Relaxed crystal structures

Ca3YMn3O3(BO3)4 (Pm), relaxed in r2SCAN+U:
{"group": "Pm", "cell": {"a": 10.54, "b": 5.96, "c": 10.521, "beta": 119.67}, "sites": [["Ca", "1a", 0, 0, 0], ["Ca", "1a", 0.0443, 0, 0.491], ["Ca", "1a", 0.1991, 0, 0.8439], ["Ca", "1a", 0.5494, 0, 0.0338], ["Ca", "1b", 0.1246, 0.5, 0.2845], ["Ca", "1b", 0.714, 0.5, 0.9148], ["Y", "1b", 0.5293, 0.5, 0.5076], ["Y", "1b", 0.7557, 0.5, 0.3288], ["Mn", "2c", 0.3628, 0.2522, 0.6711], ["Mn", "2c", 0.369, 0.2518, 0.1753], ["Mn", "2c", 0.8663, 0.251, 0.6775], ["B", "1a", 0.3235, 0, 0.3955], ["B", "1a", 0.6294, 0, 0.7167], ["B", "1a", 0.6516, 0, 0.4026], ["B", "1b", 0.0862, 0.5, 0.9456], ["B", "1b", 0.0972, 0.5, 0.6266], ["B", "1b", 0.4102, 0.5, 0.9512], ["B", "2c", 0.8606, 0.2557, 0.1791], ["O", "1a", 0.2507, 0, 0.0873], ["O", "1a", 0.2625, 0, 0.4834], ["O", "1a", 0.3882, 0, 0.7872], ["O", "1a", 0.553, 0, 0.2571], ["O", "1a", 0.7772, 0, 0.7717], ["O", "1a", 0.9597, 0, 0.6552], ["O", "1b", 0.1856, 0.5, 0.0935], ["O", "1b", 0.3354, 0.5, 0.5468], ["O", "1b", 0.4611, 0.5, 0.8532], ["O", "1b", 0.4983, 0.5, 0.2721], ["O", "1b", 0.7654, 0.5, 0.6981], ["O", "1b", 0.9475, 0.5, 0.5742], ["O", "2c", 0.0374, 0.2984, 0.8717], ["O", "2c", 0.1702, 0.2984, 0.6536], ["O", "2c", 0.3541, 0.2054, 0.3525], ["O", "2c", 0.3837, 0.2978, -0.001], ["O", "2c", 0.5571, 0.2052, 0.6894], ["O", "2c", 0.7007, 0.2065, 0.4738], ["O", "2c", 0.712, 0.2758, 0.1166], ["O", "2c", 0.9274, 0.2653, 0.0974], ["O", "2c", 0.939, 0.2729, 0.3288]]}

Cd2Mn3O8 (C2/m), relaxed in r2SCAN+U:
{"group": "C2/m", "cell": {"a": 10.789, "b": 5.817, "c": 4.944, "beta": 109.08}, "sites": [["Cd", "4i", 0.2789, 0, 0.8394], ["Mn", "2a", 0, 0, 0], ["Mn", "4h", 0, 0.2585, 0.5], ["O", "4i", 0.0973, 0, 0.4013], ["O", "4i", 0.3966, 0, 0.5483], ["O", "8j", 0.1027, 0.2225, 0.8891]]}

Ba3MnSb2O9 (C2/c), relaxed in r2SCAN+U:
{"group": "C2/c", "cell": {"a": 5.914, "b": 10.242, "c": 14.627, "beta": 90.68}, "sites": [["Ba", "4e", 0, 0.0011, 0.25], ["Ba", "8f", 0.0047, 0.3331, 0.5889], ["Mn", "4a", 0, 0, 0], ["Sb", "8f", 0.0078, 0.3337, 0.1525], ["O", "4e", 0, 0.4813, 0.25], ["O", "8f", 0.0169, 0.171, 0.0856], ["O", "8f", 0.2264, 0.4145, 0.4212], ["O", "8f", 0.221, 0.2601, 0.255], ["O", "8f", 0.2398, 0.0854, 0.9083]]}

K2Mn3(HPO3)4 (R-3m), relaxed in r2SCAN+U:
{"group": "R-3m", "cell": {"a": 5.452, "c": 35.162}, "sites": [["K", "6c", 0, 0, 0.1868], ["Mn", "3a", 0, 0, 0], ["Mn", "6c", 0, 0, 0.0847], ["H", "6c", 0, 0, 0.3438], ["H", "6c", 0, 0, 0.4019], ["P", "6c", 0, 0, 0.304], ["P", "6c", 0, 0, 0.4417], ["O", "18h", 0.1547, 0.8453, 0.5455], ["O", "18h", 0.1564, 0.8436, 0.7077]]}
